Relaxed surfaces of NaU2Hf4P7 (P-6m2)

Miller indices refer to the conventional cell with roughly a = 3.8 Å, c = 23.0 Å. A slab's termination, or an adsorbate's site, needn't be the most stable one. Unless it was free, the lattice is the bulk crystal's, which may come from another functional.

A (0001) slab (16 Hf, 4 Na, 28 P and 8 U atoms), relaxed in r2SCAN:
56
Lattice="3.7618 0 0 0 6.5157 0 0 0 61.378" pbc="T T F"
Na 0 0.008 8.089
P 1.881 1.125 9.668
P 0 4.308 9.664
Hf 0 2.187 11.042
Hf 1.881 5.418 11.012
P 1.881 3.263 12.644
P 0 6.51 12.638
U 1.881 1.083 14.407
U 0 4.344 14.411
P 0 2.17 16.142
P 1.881 5.429 16.146
Hf 0 0.001 17.58
Hf 1.881 3.255 17.58
P 1.881 1.085 19.193
P 0 4.342 19.192
Hf 1.881 3.257 20.805
Hf 0 6.515 20.805
P 0 2.171 22.242
P 1.881 5.429 22.242
U 1.881 1.085 23.977
U 0 4.343 23.977
P 0 -0.001 25.742
P 1.881 3.257 25.742
Hf 0 2.171 27.354
Hf 1.881 5.429 27.355
P 1.881 1.085 28.712
P 0 4.343 28.712
Na 0 0 30.689
Na 1.881 3.257 30.689
P 1.881 1.086 32.666
P 0 4.343 32.666
Hf 0 2.171 34.023
Hf 1.881 5.429 34.023
P 0 0 35.636
P 1.881 3.258 35.636
U 1.881 1.085 37.4
U 0 4.343 37.4
P 0 2.171 39.136
P 1.881 5.429 39.136
Hf 0 0 40.573
Hf 1.881 3.257 40.573
P 1.881 1.085 42.185
P 0 4.343 42.185
Hf 1.881 3.259 43.798
Hf 0 6.513 43.798
P 0 2.171 45.232
P 1.881 5.428 45.236
U 1.881 1.087 46.967
U 0 4.341 46.971
P 0 0.005 48.734
P 1.881 3.253 48.74
Hf 1.881 5.445 50.336
Hf 0 2.161 50.365
P 1.881 1.051 51.714
P 0 4.383 51.71
Na 1.881 3.266 53.289

A (0001) slab (8 Hf, 2 Na, 14 P and 4 U atoms, net moment 0.2 μB), relaxed in r2SCAN with the first 22 atoms held:
28
Lattice="3.7618 0 0 -1.8809 3.2579 0 0 0 59.4028" pbc="T T F"
U 1.881 1.086 12.443
P 0 2.172 14.176
Hf 0 0 15.612
P 1.881 1.086 17.224
Hf 0 0 18.837
P 0 2.172 20.273
U 1.881 1.086 22.005
P 0 0 23.77
Hf 0 2.172 25.382
P 1.881 1.086 26.738
Na 0 0 28.714
P 1.881 1.086 30.689
Hf 0 2.172 32.045
P 0 0 33.658
U 1.881 1.086 35.422
P 0 2.172 37.155
Hf 0 0 38.591
P 1.881 1.086 40.203
Hf 0 0 41.816
P 0 2.172 43.252
U 1.881 1.086 44.984
P 0 0 46.749
P 1.881 1.086 7.789
Hf 0 2.172 9.066
P 0 0 10.73
Hf 0 2.172 48.297
P 1.881 1.086 49.725
Na 0 0 51.384
